Relaxed structures: P63/mmc Mg(0001) on Pm-3m SrHg(110)

18 cells of Mg(0001) on 7 of SrHg(110), with [11-20] along [1-1-2]; the film is strained by +2.6% and −2.2% in the plane and +0.0% along its normal. The learned potential PET-MAD placed the film on the substrate, for up to three pairs of terminations. DFT then relaxed up to 6 Å on each side of the interface, with the rest of the substrate held and the rest of the film rigid, and the same atoms of each slab alone.

The interface (Hg35Mg90Sr35), relaxed in r2SCAN+rVV10:
160
Lattice="-7.8972 5.5842 0 -11.8459 -11.1684 0 0 0 38.4" pbc="T T F"
Sr -15.798 -5.586 6.997
Sr -11.849 -5.586 6.997
Sr -7.901 -5.586 6.997
Sr -11.849 -0.002 6.997
Sr -7.901 -0.002 6.997
Sr -3.952 -0.002 6.997
Sr -0.003 -0.002 6.997
Hg -13.828 -8.379 7.173
Hg -9.88 -8.379 7.173
Hg -13.828 -2.795 7.173
Hg -9.88 -2.795 7.173
Hg -5.931 -2.795 7.173
Hg -9.88 2.789 7.173
Hg -5.931 2.789 7.173
Hg -17.77 -5.582 9.765
Hg -13.821 -5.582 9.765
Hg -9.873 -5.582 9.765
Hg -5.924 -5.582 9.765
Hg -9.873 0.002 9.765
Hg -5.924 0.002 9.765
Hg -1.975 0.002 9.765
Sr -11.846 -8.377 9.857
Sr -15.794 -2.793 9.857
Sr -11.846 -2.793 9.857
Sr -7.897 -2.793 9.857
Sr -3.949 -2.793 9.857
Sr -7.897 2.791 9.857
Sr -3.948 2.791 9.857
Hg -13.82 -8.376 12.611
Hg -9.872 -8.376 12.611
Sr -15.794 -5.584 12.611
Sr -11.846 -5.584 12.611
Sr -7.897 -5.584 12.611
Hg -13.82 -2.792 12.611
Hg -9.872 -2.792 12.611
Hg -5.923 -2.792 12.611
Sr -11.846 0 12.611
Sr -7.897 0 12.611
Sr -3.949 0 12.611
Sr 0 0 12.611
Hg -9.872 2.792 12.611
Hg -5.923 2.792 12.611
Hg -17.754 -5.582 15.297
Hg -13.82 -5.58 15.276
Hg -9.876 -5.585 15.312
Hg -13.79 0.01 15.318
Hg -9.898 0.005 15.343
Hg -5.889 -0.015 15.331
Hg -2.005 -0.013 15.307
Sr -15.786 -8.377 15.431
Sr -11.874 -8.384 15.367
Sr -15.763 -2.784 15.38
Sr -11.854 -2.792 15.444
Sr -7.896 -2.789 15.444
Sr -7.894 2.786 15.428
Sr -3.945 -2.795 15.514
Sr -11.84 -11.162 17.98
Sr -15.774 -5.555 18.001
Sr -11.862 -5.632 18.009
Sr -7.884 -5.593 18.016
Sr -7.878 0.011 18.038
Hg -9.882 -8.389 18.075
Sr -3.927 0.063 18.139
Sr -11.855 -0.053 18.158
Hg -9.95 -2.929 18.335
Hg -5.849 2.941 18.339
Hg -13.725 -8.362 18.471
Hg -13.888 -2.844 18.491
Hg -5.912 -2.726 18.487
Hg -9.832 2.75 18.465
Mg -3.857 -2.773 20.749
Mg -15.318 -7.779 20.846
Mg -12.104 -3.327 20.787
Mg -9.751 -8.352 20.893
Mg -9.27 -2.071 20.944
Mg -12.653 -9.587 20.989
Mg -17.856 -5.903 20.999
Mg -9.624 -5.219 21.024
Mg -6.673 -4.044 20.999
Mg -14.764 -1.524 21.009
Mg -6.38 -0.947 21.022
Mg -6.307 2.094 20.992
Mg -8.917 4.056 20.985
Mg -14.923 -4.588 21.101
Mg -9.231 0.993 21.054
Mg -12.489 -6.547 21.157
Mg -12 -0.294 21.395
Mg -3.591 0.327 21.364
Mg -11.52 -8.097 23.609
Mg -17.028 -7.485 23.575
Mg -8.705 -6.848 23.575
Mg -19.664 -5.604 23.576
Mg -11.354 -4.979 23.588
Mg -16.806 -4.353 23.589
Mg -8.473 -3.735 23.586
Mg -13.917 -3.093 23.592
Mg -5.588 -2.511 23.575
Mg -8.248 -0.632 23.581
Mg -8.033 2.466 23.605
Mg -14.371 -9.281 23.65
Mg -14.211 -6.224 23.654
Mg -11.058 -1.922 23.657
Mg -2.74 -1.298 23.669
Mg -13.791 -0.007 23.716
Mg -5.428 0.606 23.695
Mg -10.885 1.244 23.673
Mg -12.613 -9.598 26.212
Mg -9.761 -8.357 26.212
Mg -15.245 -7.736 26.212
Mg -12.393 -6.495 26.212
Mg -17.878 -5.875 26.212
Mg -9.542 -5.254 26.212
Mg -15.026 -4.634 26.212
Mg -6.69 -4.014 26.212
Mg -12.174 -3.393 26.212
Mg -3.838 -2.773 26.212
Mg -9.322 -2.152 26.212
Mg -14.806 -1.532 26.212
Mg -6.471 -0.911 26.212
Mg -11.955 -0.291 26.212
Mg -3.619 0.33 26.212
Mg -9.103 0.95 26.212
Mg -6.251 2.191 26.212
Mg -8.884 4.053 26.212
Mg -14.402 -9.338 28.805
Mg -11.551 -8.098 28.805
Mg -17.035 -7.477 28.805
Mg -8.699 -6.856 28.805
Mg -14.183 -6.236 28.805
Mg -19.667 -5.616 28.805
Mg -11.331 -4.995 28.805
Mg -16.816 -4.375 28.805
Mg -8.479 -3.754 28.805
Mg -13.964 -3.134 28.805
Mg -5.628 -2.513 28.805
Mg -11.112 -1.893 28.805
Mg -2.776 -1.272 28.805
Mg -8.26 -0.652 28.805
Mg -13.744 -0.031 28.805
Mg -5.408 0.589 28.805
Mg -10.893 1.209 28.805
Mg -8.041 2.45 28.805
Mg -12.613 -9.599 31.418
Mg -9.761 -8.358 31.418
Mg -15.246 -7.737 31.418
Mg -12.394 -6.496 31.418
Mg -17.878 -5.876 31.418
Mg -9.542 -5.255 31.418
Mg -15.026 -4.635 31.418
Mg -6.69 -4.014 31.418
Mg -12.175 -3.394 31.418
Mg -3.838 -2.774 31.418
Mg -9.323 -2.153 31.418
Mg -14.807 -1.533 31.418
Mg -6.471 -0.912 31.418
Mg -11.955 -0.292 31.418
Mg -3.619 0.329 31.418
Mg -9.103 0.949 31.418
Mg -6.252 2.19 31.418
Mg -8.884 4.052 31.418

The strained slab of P63/mmc Mg(0001) alone (Mg90), relaxed in r2SCAN+rVV10:
90
Lattice="-7.8972 5.5842 0 -11.8459 -11.1684 0 0 0 24" pbc="T T F"
Mg -12.609 -9.601 6.798
Mg -9.758 -8.359 6.798
Mg -15.241 -7.738 6.798
Mg -12.389 -6.497 6.799
Mg -17.874 -5.878 6.798
Mg -9.538 -5.257 6.797
Mg -15.023 -4.636 6.8
Mg -6.686 -4.017 6.799
Mg -12.17 -3.397 6.798
Mg -3.834 -2.775 6.795
Mg -9.318 -2.155 6.798
Mg -14.803 -1.535 6.801
Mg -6.467 -0.913 6.802
Mg -11.952 -0.292 6.807
Mg -3.614 0.327 6.797
Mg -9.098 0.947 6.798
Mg -6.245 2.189 6.798
Mg -8.881 4.049 6.798
Mg -14.385 -9.319 9.411
Mg -11.533 -8.078 9.41
Mg -17.016 -7.456 9.411
Mg -8.681 -6.835 9.412
Mg -14.163 -6.216 9.412
Mg -19.649 -5.595 9.41
Mg -11.311 -4.974 9.412
Mg -16.798 -4.354 9.41
Mg -8.461 -3.733 9.411
Mg -13.944 -3.114 9.413
Mg -5.608 -2.494 9.411
Mg -11.094 -1.873 9.411
Mg -2.757 -1.253 9.411
Mg -8.241 -0.633 9.41
Mg -13.726 -0.012 9.412
Mg -5.389 0.609 9.412
Mg -10.872 1.229 9.409
Mg -8.021 2.472 9.411
Mg -12.607 -9.6 11.999
Mg -9.755 -8.359 11.999
Mg -15.24 -7.738 11.999
Mg -12.388 -6.497 11.999
Mg -17.872 -5.877 11.999
Mg -9.536 -5.256 11.999
Mg -15.02 -4.636 11.999
Mg -6.684 -4.015 11.999
Mg -12.168 -3.395 11.999
Mg -3.832 -2.774 11.999
Mg -9.317 -2.154 11.999
Mg -14.801 -1.534 11.999
Mg -6.465 -0.913 11.999
Mg -11.949 -0.293 11.999
Mg -3.613 0.328 11.999
Mg -9.097 0.948 11.999
Mg -6.245 2.189 11.999
Mg -8.878 4.051 11.999
Mg -14.397 -9.34 14.592
Mg -11.545 -8.099 14.592
Mg -17.029 -7.479 14.592
Mg -8.693 -6.858 14.592
Mg -14.177 -6.238 14.592
Mg -19.662 -5.617 14.592
Mg -11.326 -4.997 14.592
Mg -16.81 -4.377 14.592
Mg -8.474 -3.756 14.592
Mg -13.958 -3.135 14.592
Mg -5.622 -2.515 14.592
Mg -11.106 -1.895 14.592
Mg -2.77 -1.274 14.592
Mg -8.254 -0.654 14.592
Mg -13.739 -0.033 14.592
Mg -5.403 0.587 14.592
Mg -10.887 1.208 14.592
Mg -8.035 2.449 14.592
Mg -12.607 -9.601 17.205
Mg -9.756 -8.36 17.205
Mg -15.24 -7.739 17.205
Mg -12.388 -6.498 17.205
Mg -17.872 -5.878 17.205
Mg -9.536 -5.257 17.205
Mg -15.02 -4.637 17.205
Mg -6.685 -4.016 17.205
Mg -12.169 -3.396 17.205
Mg -3.833 -2.775 17.205
Mg -9.317 -2.155 17.205
Mg -14.801 -1.534 17.205
Mg -6.465 -0.914 17.205
Mg -11.949 -0.293 17.205
Mg -3.613 0.327 17.205
Mg -9.098 0.947 17.205
Mg -6.246 2.188 17.205
Mg -8.878 4.05 17.205
